Relaxed structures from a DFT study of an O vacancy in amorphous In-Ga-Zn oxide (In:Ga:Zn = 1:2:1)

They can include metastable forms and reference structures, such as a clean host or a free molecule. Learned potentials proposed many of the starting structures, and made any amorphous part.

A periodic cell (Ga36In18O98Zn18, charge +2), relaxed in r2SCAN:
170
Lattice="12.8074 0 0 0 12.8074 0 0 0 12.8074" pbc="T T T"
O 10.13 0.161 0.21
O 4.058 8.439 0.237
Ga 12.486 8.464 0.22
O 8.538 2.618 0.347
Ga 1.34 5.541 0.432
Zn 5.897 9.4 0.456
O 11.425 9.987 0.504
O 6.879 6.524 0.643
Ga 8.393 12.247 0.574
In 4.683 6.184 0.667
O 5.576 11.343 0.674
O 0.371 12.592 0.723
O 2.592 1.892 0.762
O 8.547 10.398 0.755
Ga 11.086 5.559 0.874
O 5.614 1.637 1.221
O 11.26 7.392 1.243
Zn 11.812 1.212 1.406
O 1.106 9.241 1.368
O 2.692 6.109 1.52
Ga 1.983 0.383 1.597
In 4.133 3.055 1.614
O 12.746 5.068 1.558
O 9.586 5.044 1.8
Ga 9.15 3.227 1.957
Zn 8.087 6.309 2.04
In 12.491 10.828 2.046
O 5.276 4.715 2.102
O 7.842 0.047 2.193
O 6.59 8.943 2.21
Ga 8.263 9.589 2.399
In 5.685 12.597 2.393
In 2.543 8.001 2.468
O 10.679 2.41 2.564
O 3.443 12.659 2.65
O 0.687 1.273 2.833
O 11.243 12.411 2.824
Ga 10.916 7.84 2.99
O 9.059 7.915 2.959
O 7.909 3.008 3.268
O 4.486 7.2 3.319
Zn 0.427 5.595 3.358
O 3.336 9.748 3.371
Zn 9.395 12.621 3.356
O 3.202 2.912 3.512
O 11.562 9.455 3.514
O 0.962 11.529 3.641
Ga 5.457 5.607 3.66
O 8.992 10.625 3.791
Ga 1.423 2.605 3.872
O 7.32 5.858 3.865
In 5.276 9.092 3.866
Ga 2.781 11.419 3.883
O 6.156 11.047 3.993
Ga 12.509 0.019 4.139
Ga 11.322 3.005 4.174
O 0.151 3.874 4.162
O 11.68 6.652 4.207
O 1.649 6.921 4.154
O 5.768 0.996 4.341
Ga 7.455 1.753 4.538
Zn 8.231 4.341 4.688
Zn 8.216 7.318 4.794
O 10.15 4.182 5.036
Ga 10.652 10.127 4.99
O 8.816 0.615 5.057
O 11.782 1.454 5.089
In 3.895 1.753 5.149
O 4.645 5.222 5.248
Zn 3.385 6.669 5.157
O 6.973 8.711 5.215
Ga 7.719 10.453 5.183
O 3.628 12.247 5.365
O 1.775 1.753 5.474
Zn 5.53 12.144 5.505
O 11.609 11.612 5.604
Ga 10.841 5.739 5.671
In 0.359 7.54 5.765
O 7.192 3.112 5.856
O 4.415 8.497 5.909
O 1.382 9.362 5.975
O 9.571 6.979 6.116
O 9.235 9.876 6.203
O 11.617 8.963 6.354
In 10.496 0.619 6.547
O 6.871 11.343 6.57
O 12.352 5.723 6.695
Ga 0.061 10.495 6.765
O 1.174 11.962 6.753
Ga 0.937 0.972 6.93
O 4.492 2.677 6.879
In 5.674 4.386 6.905
Ga 2.911 8.887 6.88
O 6.878 6.117 6.96
O 2.397 7.063 6.977
In 6.176 8.081 7.101
Zn 3.047 11.954 7.213
Ga 9.842 8.473 7.267
Zn 7.721 2.41 7.586
O 9.658 2.265 7.669
O 12.196 1.171 7.824
O 2.391 1.24 8.024
Ga 7.813 11.971 7.974
O 9.611 12.182 8.002
Zn 2.999 3.093 8.055
O 1.775 4.571 8.219
O 3.028 10.126 8.207
O 8.033 8.039 8.289
O 4.698 12.211 8.291
Ga 0.018 4.998 8.37
Ga 2.955 5.988 8.382
Ga 8.01 5.998 8.446
O 7.275 4.037 8.585
O 4.519 5.061 8.586
O 9.824 5.613 8.662
O 0.11 10.084 8.668
O 7.411 0.843 8.762
Zn 10.194 3.713 8.786
O 5.249 8.775 8.802
O 10.353 8.738 9.018
Ga 5.088 10.598 9.092
Zn 9.416 0.997 9.217
O 12.509 6.451 9.399
O 7.051 11.005 9.423
O 12.057 3.639 9.52
Ga 1.743 10.469 9.517
In 3.606 0.698 9.6
Zn 12.464 1.474 9.656
O 2.919 6.947 9.924
O 3.507 2.796 10.05
In 8.201 9.305 10.037
Ga 11.55 9.899 9.969
O 2.14 12.106 10.144
In 10.582 6.863 10.275
Zn 6.643 0.034 10.376
Ga 7.727 3.934 10.402
O 7.743 5.802 10.381
O 9.256 2.968 10.472
In 1.025 7.499 10.515
O 10.719 0.826 10.583
In 4.728 4.439 10.658
In 4.432 8.246 10.795
O 4.495 10.43 10.84
O 9.899 10.613 10.833
O 1.951 9.319 10.93
O 12.45 11.391 11.022
O 0.866 1.39 11.126
O 11.927 8.466 11.142
O 4.925 0.428 11.175
O 6.366 3.23 11.391
Ga 12.066 3.959 11.407
O 5.247 6.341 11.397
O 6.586 8.72 11.44
O 9.069 7.857 11.479
Ga 10.85 12.046 11.585
Ga 7.23 6.976 11.731
Ga 1.099 12.41 11.71
In 2.271 2.794 11.758
O 1.01 4.439 11.776
O 11.018 5.429 11.837
O 7.631 0.421 11.986
Ga 9.882 1.948 11.977
Ga 4.399 11.769 12.15
O 0.891 7.147 12.522
Zn 9.808 9.33 12.518
O 11.432 2.716 12.619
O 3.746 4.227 12.571
Ga 6.813 1.975 12.719
Zn 2.49 9.713 12.788
O 2.641 11.735 12.799

A periodic cell (Ga36In18O98Zn18, charge +2), relaxed in HSE06:
170
Lattice="12.8074 0 0 0 12.8074 0 0 0 12.8074" pbc="T T T"
O 10.125 0.162 0.185
O 4.075 8.429 0.199
Ga 12.491 8.458 0.223
O 8.545 2.605 0.349
Ga 1.337 5.553 0.436
Zn 5.883 9.394 0.46
O 11.443 9.973 0.516
O 6.871 6.531 0.64
Ga 8.398 12.245 0.568
In 4.675 6.181 0.653
O 5.559 11.339 0.67
O 0.384 12.585 0.733
O 2.604 1.889 0.771
O 8.559 10.398 0.758
Ga 11.088 5.567 0.87
O 5.621 1.644 1.225
O 11.264 7.392 1.25
Zn 11.812 1.197 1.413
O 1.115 9.219 1.378
O 2.693 6.148 1.502
Ga 1.986 0.384 1.599
In 4.142 3.052 1.619
O 12.746 5.088 1.56
O 9.583 5.041 1.774
Ga 9.16 3.227 1.952
Zn 8.083 6.303 2.036
In 12.498 10.822 2.046
O 5.248 4.733 2.105
O 7.837 0.032 2.183
O 6.586 8.953 2.217
Ga 8.257 9.597 2.398
In 5.686 12.594 2.378
In 2.53 7.998 2.505
O 10.692 2.423 2.557
O 3.445 12.634 2.631
O 0.695 1.26 2.842
O 11.244 12.403 2.82
Ga 10.914 7.85 2.988
O 9.059 7.923 2.952
O 7.924 3.007 3.265
O 4.478 7.209 3.346
Zn 0.415 5.587 3.372
O 3.334 9.739 3.388
Zn 9.387 12.614 3.362
O 3.206 2.887 3.509
O 11.548 9.463 3.513
O 0.963 11.525 3.636
Ga 5.458 5.618 3.661
O 8.981 10.623 3.795
Ga 1.43 2.588 3.881
O 7.322 5.861 3.867
In 5.274 9.095 3.871
Ga 2.784 11.419 3.876
O 6.15 11.043 3.984
Ga 12.505 0.007 4.135
Ga 11.328 3.001 4.172
O 0.16 3.858 4.155
O 11.678 6.665 4.21
O 1.643 6.916 4.166
O 5.769 1.005 4.334
Ga 7.453 1.762 4.535
Zn 8.238 4.336 4.683
Zn 8.22 7.336 4.778
O 8.827 0.643 5.049
O 10.165 4.193 5.021
Ga 10.659 10.127 5
O 11.78 1.446 5.079
In 3.901 1.763 5.155
O 4.662 5.223 5.249
Zn 3.393 6.665 5.171
O 6.967 8.714 5.223
Ga 7.718 10.448 5.185
O 3.63 12.254 5.356
O 1.786 1.75 5.482
Zn 5.535 12.15 5.479
O 11.617 11.609 5.606
Ga 10.842 5.748 5.666
In 0.358 7.541 5.769
O 7.19 3.118 5.853
O 4.422 8.508 5.923
O 1.378 9.342 6.004
O 9.564 6.974 6.116
O 9.237 9.86 6.192
O 11.619 8.959 6.349
In 10.505 0.638 6.546
O 6.886 11.369 6.551
O 12.346 5.74 6.701
Ga 0.064 10.494 6.77
O 1.18 11.958 6.761
Ga 0.955 0.966 6.938
O 4.49 2.694 6.867
In 5.669 4.39 6.913
Ga 2.917 8.873 6.894
O 6.845 6.125 7.007
O 2.423 7.051 6.981
In 6.178 8.086 7.103
Zn 3.058 11.94 7.203
Ga 9.843 8.467 7.265
Zn 7.733 2.422 7.582
O 9.668 2.28 7.667
O 12.208 1.177 7.816
O 2.401 1.25 8.029
Ga 7.81 11.977 7.97
O 9.604 12.201 7.974
Zn 3.017 3.102 8.081
O 1.774 4.582 8.233
O 3.019 10.118 8.211
O 8.032 8.045 8.29
O 4.69 12.2 8.304
Ga 0.024 5.014 8.374
Ga 2.96 5.987 8.399
Ga 8.002 6.01 8.466
O 7.278 4.037 8.586
O 4.495 5.017 8.611
O 9.812 5.627 8.687
O 0.097 10.102 8.667
O 7.414 0.842 8.758
Zn 10.191 3.725 8.805
O 5.255 8.78 8.794
O 10.356 8.736 9.012
Ga 5.086 10.594 9.101
Zn 9.415 1.003 9.197
O 12.517 6.464 9.405
O 7.059 10.997 9.412
O 12.059 3.66 9.522
Ga 1.734 10.472 9.512
In 3.591 0.684 9.603
Zn 12.467 1.48 9.655
O 2.917 7.007 9.899
In 8.2 9.298 10.029
Ga 11.549 9.897 9.97
O 3.501 2.773 10.082
O 2.129 12.105 10.138
In 10.59 6.874 10.275
Zn 6.641 0.035 10.37
Ga 7.719 3.933 10.399
O 7.722 5.796 10.388
O 9.248 2.977 10.477
In 1.024 7.515 10.512
O 10.708 0.84 10.568
In 4.725 4.405 10.681
In 4.47 8.225 10.786
O 4.484 10.402 10.838
O 9.897 10.614 10.822
O 1.88 9.344 10.939
O 12.436 11.402 11.021
O 0.874 1.38 11.128
O 11.91 8.467 11.145
O 4.915 0.396 11.156
O 6.371 3.222 11.394
Ga 12.073 3.973 11.407
O 5.231 6.313 11.395
O 6.594 8.705 11.424
O 9.069 7.862 11.464
Ga 10.836 12.061 11.553
Ga 7.24 6.973 11.735
Ga 1.097 12.399 11.712
In 2.263 2.781 11.777
O 1.016 4.426 11.801
O 11.03 5.44 11.836
O 7.616 0.412 11.992
Ga 9.888 1.959 11.97
Ga 4.389 11.751 12.14
O 0.875 7.14 12.502
Zn 9.822 9.343 12.506
O 11.436 2.721 12.6
O 3.744 4.214 12.584
Ga 6.822 1.97 12.725
Zn 2.492 9.69 12.78
O 2.636 11.719 12.782

A periodic cell (Ga36In18O98Zn18, charge +2), relaxed in r2SCAN:
170
Lattice="12.8074 0 0 0 12.8074 0 0 0 12.8074" pbc="T T T"
O 11.794 10.201 0.045
O 2.697 12.165 0.076
O 10.254 0.028 0.209
Ga 1.036 5.959 0.235
O 4.172 8.169 0.345
O 8.571 2.442 0.351
In 4.664 6.082 0.525
Zn 5.859 9.239 0.539
Ga 8.552 12.091 0.563
O 6.863 6.618 0.735
O 2.48 2.124 0.834
Ga 10.862 5.742 0.812
O 8.81 10.245 0.787
O 5.126 11.151 0.816
O 0.385 12.782 0.8
O 10.714 7.566 1.136
O 5.581 1.488 1.159
O 2.494 6.187 1.321
O 1.457 9.567 1.267
Zn 11.753 1.222 1.417
Zn 3.194 10.743 1.433
O 12.562 5.498 1.481
In 4.218 3 1.604
Ga 1.966 0.606 1.728
O 9.473 5.016 1.778
Ga 9.107 3.199 1.948
In 12.461 10.908 1.96
O 5.181 4.758 2.066
Zn 8.054 6.339 2.139
O 7.836 12.724 2.112
In 2.673 7.972 2.342
O 6.516 9.077 2.33
Ga 8.248 9.549 2.418
In 5.704 12.556 2.526
O 10.66 2.403 2.575
O 3.319 12.472 2.663
Ga 10.769 7.845 2.944
O 11.267 12.478 2.853
O 0.81 1.262 3.119
O 8.917 7.928 3.181
O 7.902 2.99 3.3
Zn 0.362 5.736 3.289
O 11.377 9.546 3.261
O 3.315 9.814 3.259
Zn 9.386 12.72 3.309
O 3.273 2.749 3.485
O 4.442 7.211 3.541
O 0.858 11.402 3.625
Ga 5.439 5.562 3.652
O 8.866 10.731 3.747
O 7.264 5.801 3.905
Ga 1.507 2.75 3.977
O 0.144 3.959 3.976
In 5.199 9.149 4.029
Ga 11.352 3.034 4.147
Ga 2.623 11.407 4.106
Ga 12.56 0.012 4.238
O 5.749 1.116 4.215
O 11.63 6.744 4.152
O 1.639 6.947 4.205
O 6.006 11.103 4.155
Ga 7.407 1.751 4.605
Zn 8.229 4.301 4.736
Ga 10.499 10.244 4.747
O 8.901 0.734 5.008
O 10.17 4.197 5.022
Zn 7.954 7.243 5.023
O 4.517 4.875 5.072
Zn 3.289 6.383 5.072
O 11.883 1.559 5.181
In 4.007 1.778 5.215
Ga 7.602 10.51 5.173
O 6.814 8.733 5.425
O 3.524 12.404 5.416
O 11.409 11.673 5.502
Ga 10.85 5.785 5.591
O 1.864 2.359 5.745
O 7.153 3.105 5.947
In 0.441 7.655 5.88
O 1.45 9.592 5.858
O 9.192 9.857 6.047
O 9.528 6.95 6.126
O 11.658 9.046 6.147
Zn 5.138 11.523 6.092
O 0.936 12.369 6.138
O 4.404 9.647 6.161
In 10.444 0.699 6.525
Ga 0.035 10.714 6.476
O 7.02 11.664 6.473
O 12.325 5.811 6.665
O 6.825 6.08 6.741
Ga 0.751 1.321 6.797
In 5.536 4.393 6.848
O 3.792 7.179 6.786
Ga 10.03 8.501 6.961
Ga 2.843 9.011 7.049
O 4.478 2.585 7.073
In 5.814 8.023 7.237
Zn 2.669 12.223 7.194
O 9.512 2.205 7.689
Zn 7.561 2.435 7.732
O 1.563 7.707 7.83
O 12.096 1.237 7.868
Zn 2.811 3.189 7.979
Ga 7.832 11.908 8.026
O 9.713 12.046 8.034
O 2.167 1.212 8.069
O 1.779 4.842 8.154
O 4.586 12.158 8.189
Ga 7.853 5.91 8.321
Ga 3.034 6.275 8.315
O 2.479 10.486 8.274
Ga 12.792 5.176 8.382
O 12.476 10.781 8.351
O 4.505 5.133 8.543
O 9.658 5.478 8.507
Zn 10.252 3.627 8.714
O 7.419 7.697 8.704
O 10.005 8.97 8.703
O 7.451 0.77 8.83
O 7.129 4.123 8.793
O 4.677 8.846 8.799
Ga 10.704 10.697 8.931
Ga 4.235 10.61 9.126
Zn 9.361 1.037 9.326
O 12.182 6.589 9.419
O 7.191 10.895 9.413
In 3.729 0.861 9.473
O 12.054 3.771 9.485
Ga 1.12 11.009 9.604
Zn 12.47 1.334 9.715
O 3.482 2.869 9.978
In 1.023 7.639 9.99
O 2.951 6.917 10.099
In 8.171 9.202 10.056
In 10.248 6.503 10.271
O 2.374 12.248 10.265
Zn 6.709 12.52 10.404
O 9.339 2.878 10.466
In 4.9 4.364 10.481
O 10.72 0.723 10.594
Ga 7.853 3.897 10.562
O 1.192 9.551 10.744
O 10.034 10.717 10.654
O 8.187 5.68 10.774
O 12.745 11.932 10.848
In 4.522 8.172 10.877
O 4.32 10.34 10.938
O 5.031 0.375 11.064
O 0.92 1.695 11.116
O 5.464 6.245 11.271
O 6.445 3.098 11.396
Ga 12.086 3.907 11.416
O 9.261 7.964 11.386
O 6.622 8.673 11.531
Ga 11.089 11.858 11.633
In 2.326 3.062 11.775
O 0.955 4.62 11.771
O 10.944 5.316 11.843
Ga 7.253 6.898 11.795
Ga 1.282 12.804 11.809
O 7.639 0.189 12.025
Ga 9.959 1.825 11.987
Ga 4.316 11.818 12.049
O 0.487 7.448 12.111
O 3.966 4.199 12.47
Ga 0.585 9.242 12.467
O 11.468 2.655 12.627
Ga 6.837 1.778 12.682
Zn 10.154 9.045 12.716

A periodic cell (Ga36In18O98Zn18, charge +2), relaxed in HSE06:
170
Lattice="12.8074 0 0 0 12.8074 0 0 0 12.8074" pbc="T T T"
O 11.815 10.203 0.063
O 2.699 12.144 0.065
O 10.252 0.037 0.193
Ga 1.038 5.971 0.256
O 4.199 8.159 0.253
O 8.581 2.446 0.352
In 4.629 6.098 0.521
Zn 5.857 9.219 0.528
Ga 8.554 12.099 0.553
O 6.83 6.616 0.738
O 2.508 2.112 0.837
Ga 10.864 5.755 0.817
O 8.809 10.256 0.782
O 5.125 11.149 0.82
O 0.397 12.778 0.802
O 10.703 7.574 1.136
O 5.595 1.509 1.167
O 2.486 6.252 1.34
O 1.455 9.547 1.289
Zn 11.755 1.222 1.41
Zn 3.196 10.727 1.431
O 12.56 5.527 1.496
In 4.225 3.004 1.614
Ga 1.969 0.604 1.723
O 9.469 5.021 1.762
Ga 9.116 3.204 1.946
In 12.462 10.913 1.964
O 5.131 4.786 2.071
Zn 8.043 6.333 2.124
O 7.834 12.717 2.103
O 6.514 9.087 2.326
Ga 8.242 9.565 2.406
In 2.594 7.975 2.45
In 5.713 12.563 2.52
O 10.672 2.421 2.567
O 3.317 12.467 2.65
O 11.263 12.474 2.847
Ga 10.76 7.857 2.938
O 0.81 1.258 3.11
O 8.91 7.941 3.164
O 7.916 2.987 3.298
Zn 0.331 5.727 3.319
O 11.372 9.552 3.257
O 3.306 9.816 3.27
Zn 9.376 12.721 3.315
O 3.275 2.738 3.487
Ga 5.425 5.588 3.647
O 4.42 7.234 3.561
O 0.857 11.409 3.628
O 8.858 10.736 3.739
O 7.251 5.811 3.898
Ga 1.51 2.732 3.977
O 0.152 3.943 3.98
In 5.198 9.16 4.018
Ga 11.353 3.036 4.146
O 11.603 6.748 4.147
O 6.003 11.102 4.149
Ga 2.625 11.426 4.095
Ga 12.549 0.015 4.226
O 5.755 1.115 4.208
O 1.617 6.951 4.241
Ga 7.408 1.757 4.605
Zn 8.222 4.305 4.726
Ga 10.5 10.256 4.736
O 8.9 0.742 5.014
O 10.173 4.209 5.009
Zn 7.965 7.274 4.982
O 4.519 4.894 5.069
Zn 3.29 6.392 5.1
O 11.87 1.551 5.165
In 4.008 1.766 5.207
Ga 7.597 10.508 5.164
O 6.8 8.734 5.419
O 3.529 12.401 5.41
O 11.418 11.672 5.497
Ga 10.839 5.795 5.589
O 1.866 2.327 5.731
O 7.157 3.109 5.944
In 0.429 7.658 5.923
O 1.436 9.573 5.875
O 9.19 9.844 6.009
O 9.511 6.948 6.13
O 11.652 9.042 6.146
Zn 5.135 11.5 6.096
O 4.394 9.628 6.161
O 0.946 12.355 6.159
In 10.455 0.715 6.524
Ga 0.035 10.713 6.478
O 7.019 11.635 6.481
O 12.305 5.823 6.673
O 6.798 6.074 6.745
Ga 0.778 1.304 6.81
In 5.527 4.394 6.835
O 3.791 7.171 6.818
Ga 10.022 8.509 6.945
O 4.486 2.595 7.035
Ga 2.835 9.002 7.054
In 5.812 8.021 7.23
Zn 2.681 12.21 7.199
O 9.529 2.213 7.689
Zn 7.578 2.447 7.732
O 1.555 7.699 7.833
O 12.114 1.25 7.861
Zn 2.854 3.198 8.011
Ga 7.842 11.904 8.022
O 9.72 12.058 8.014
O 2.197 1.217 8.068
O 1.769 4.839 8.153
O 4.569 12.144 8.195
Ga 7.86 5.911 8.291
Ga 3.033 6.257 8.328
O 2.477 10.461 8.283
O 12.472 10.78 8.349
Ga 12.793 5.188 8.389
O 4.469 5.062 8.547
O 9.654 5.487 8.533
Zn 10.251 3.632 8.736
O 7.421 7.684 8.684
O 9.98 9.007 8.669
O 7.461 0.765 8.816
O 7.152 4.14 8.794
O 4.711 8.848 8.802
Ga 10.7 10.709 8.923
Ga 4.223 10.597 9.128
Zn 9.367 1.038 9.314
O 12.191 6.593 9.434
O 7.24 10.897 9.423
In 3.711 0.835 9.494
O 12.056 3.789 9.499
Ga 1.108 10.992 9.606
Zn 12.479 1.333 9.72
O 3.488 2.839 10.01
In 1.029 7.639 9.998
In 8.17 9.172 10.034
O 2.953 6.933 10.083
In 10.256 6.495 10.288
O 2.362 12.226 10.255
Zn 6.721 12.523 10.399
O 9.325 2.876 10.467
In 4.889 4.34 10.5
O 10.726 0.74 10.588
Ga 7.852 3.912 10.564
O 10.059 10.738 10.645
O 1.163 9.543 10.749
O 8.212 5.674 10.838
O 12.747 11.94 10.847
In 4.537 8.165 10.864
O 4.327 10.33 10.933
O 5.027 0.344 11.052
O 0.947 1.681 11.118
O 5.45 6.216 11.254
O 9.321 7.996 11.338
O 6.449 3.102 11.396
Ga 12.097 3.921 11.425
O 6.647 8.641 11.508
Ga 11.092 11.88 11.619
In 2.326 3.053 11.795
O 0.965 4.608 11.815
Ga 7.206 6.862 11.795
Ga 1.289 12.791 11.808
O 10.964 5.324 11.854
O 7.634 0.201 12.03
Ga 9.964 1.837 11.98
Ga 4.321 11.798 12.049
O 0.502 7.444 12.113
O 3.951 4.207 12.48
Ga 0.588 9.231 12.483
O 11.479 2.652 12.609
Ga 6.848 1.79 12.687
Zn 10.161 9.062 12.702

A periodic cell (Ga36In18O98Zn18, charge +2), relaxed in r2SCAN:
170
Lattice="12.8074 0 0 0 12.8074 0 0 0 12.8074" pbc="T T T"
Zn 2.495 9.666 0.027
O 2.634 11.7 0.008
O 10.117 0.133 0.211
O 4.079 8.4 0.212
Ga 12.463 8.401 0.234
O 8.556 2.584 0.37
Ga 1.354 5.474 0.433
Zn 5.882 9.396 0.476
O 11.39 9.91 0.536
O 5.56 11.335 0.633
Ga 8.374 12.226 0.58
In 4.722 6.174 0.681
O 6.916 6.508 0.656
O 2.615 1.815 0.775
O 8.508 10.376 0.771
O 0.369 12.544 0.751
Ga 11.104 5.481 0.884
O 5.614 1.603 1.223
O 11.259 7.312 1.261
Zn 11.802 1.139 1.417
O 1.078 9.166 1.369
O 2.723 6.051 1.507
Ga 2.013 0.299 1.613
In 4.143 3.04 1.56
O 12.769 4.998 1.572
O 9.604 4.981 1.83
Ga 9.161 3.168 1.993
In 12.473 10.764 2.039
O 5.332 4.668 2.083
Zn 8.109 6.252 2.061
O 7.822 0.046 2.196
O 6.562 8.897 2.225
Ga 8.235 9.554 2.415
In 5.649 12.555 2.38
In 2.496 7.884 2.469
O 10.687 2.34 2.601
O 3.438 12.555 2.709
O 11.242 12.362 2.835
O 0.741 1.162 2.894
Ga 10.906 7.784 2.995
O 9.045 7.878 2.97
O 3.362 9.614 3.163
O 7.903 2.96 3.298
Zn 9.388 12.592 3.34
O 3.159 3.021 3.424
Zn 0.417 5.5 3.386
O 4.507 7.077 3.437
O 11.549 9.396 3.526
O 0.948 11.4 3.634
Ga 5.5 5.507 3.675
O 8.993 10.601 3.787
Ga 2.763 11.22 3.847
Ga 1.46 2.492 3.921
O 7.342 5.805 3.909
In 5.253 9.066 3.887
O 6.178 11.058 3.942
Ga 12.525 12.725 4.148
Ga 11.35 2.94 4.202
O 0.187 3.779 4.194
O 11.676 6.594 4.213
O 1.65 6.825 4.171
O 5.667 1.064 4.42
Ga 7.434 1.701 4.563
Zn 8.25 4.279 4.729
Zn 8.21 7.313 4.806
O 8.828 0.596 5.049
Ga 10.642 10.081 4.992
O 11.872 1.393 5.108
O 10.172 4.124 5.062
In 4.115 2.436 5.153
O 4.631 4.882 5.215
Zn 3.422 6.532 5.157
O 6.978 8.729 5.213
Ga 7.701 10.489 5.172
O 3.7 11.361 5.404
Zn 5.411 12.165 5.438
O 2.026 1.794 5.545
O 11.622 11.559 5.607
Ga 10.834 5.705 5.686
In 0.359 7.507 5.763
O 7.148 3.076 5.879
O 4.439 8.369 5.894
O 1.371 9.342 5.96
O 9.568 6.954 6.129
O 9.22 9.861 6.204
O 11.617 8.93 6.36
In 10.512 0.59 6.545
O 6.844 11.422 6.517
O 12.353 5.694 6.701
O 1.198 12.007 6.71
Ga 2.936 8.869 6.808
Ga 0.076 10.498 6.763
Ga 0.976 1.022 6.898
O 2.421 7.031 6.929
O 6.894 6.122 6.965
O 4.521 2.68 7.122
In 5.722 4.402 7.063
In 6.207 8.098 7.103
Zn 3.029 11.761 7.131
Ga 9.865 8.468 7.268
Zn 7.73 2.386 7.601
O 9.661 2.247 7.663
O 12.187 1.123 7.78
Ga 7.787 11.979 7.948
O 9.59 12.161 7.986
Zn 2.949 3.156 8.169
O 3.004 10.02 8.227
O 4.594 12.197 8.227
O 2.031 1.473 8.33
O 1.783 4.655 8.278
O 8.05 8.031 8.297
Ga 0.012 5.011 8.391
Ga 2.969 6.056 8.405
Ga 8.048 6.018 8.456
O 7.302 4.03 8.603
O 4.538 5.148 8.654
O 9.847 5.59 8.674
O 0.102 10.112 8.659
O 7.415 0.839 8.774
Zn 10.216 3.679 8.798
O 5.284 8.781 8.794
O 10.358 8.73 9.026
Ga 5.056 10.6 9.068
Zn 9.448 0.964 9.205
O 12.506 6.473 9.403
O 7.012 11.009 9.391
In 3.541 0.694 9.525
O 12.083 3.621 9.512
Ga 1.741 10.431 9.538
Zn 12.645 1.455 9.568
O 2.924 7.034 9.927
In 8.192 9.317 10.031
Ga 11.551 9.883 9.981
O 3.555 2.788 10.101
O 2.121 12.08 10.149
In 10.586 6.847 10.297
Zn 6.623 0.045 10.373
Ga 7.747 3.941 10.429
O 7.758 5.805 10.385
O 9.274 2.98 10.49
In 1.02 7.494 10.545
O 10.731 0.837 10.579
In 4.744 4.425 10.697
In 4.481 8.233 10.798
O 4.455 10.405 10.808
O 9.872 10.605 10.833
O 1.858 9.34 10.996
O 12.42 11.357 11.047
O 4.874 0.392 11.102
O 0.832 1.351 11.185
O 11.909 8.442 11.159
O 6.392 3.23 11.424
Ga 12.076 3.908 11.407
O 5.272 6.32 11.417
O 6.597 8.718 11.446
O 9.067 7.851 11.479
Ga 10.821 12.056 11.551
Ga 7.261 6.978 11.746
Ga 1.081 12.363 11.727
In 2.279 2.726 11.772
O 1.023 4.376 11.778
O 11.033 5.387 11.842
O 7.608 0.397 11.991
Ga 9.898 1.938 11.977
Ga 4.372 11.75 12.11
O 0.868 7.075 12.534
Zn 9.778 9.33 12.521
O 3.731 4.207 12.583
Ga 6.835 1.959 12.743
O 11.43 2.705 12.657
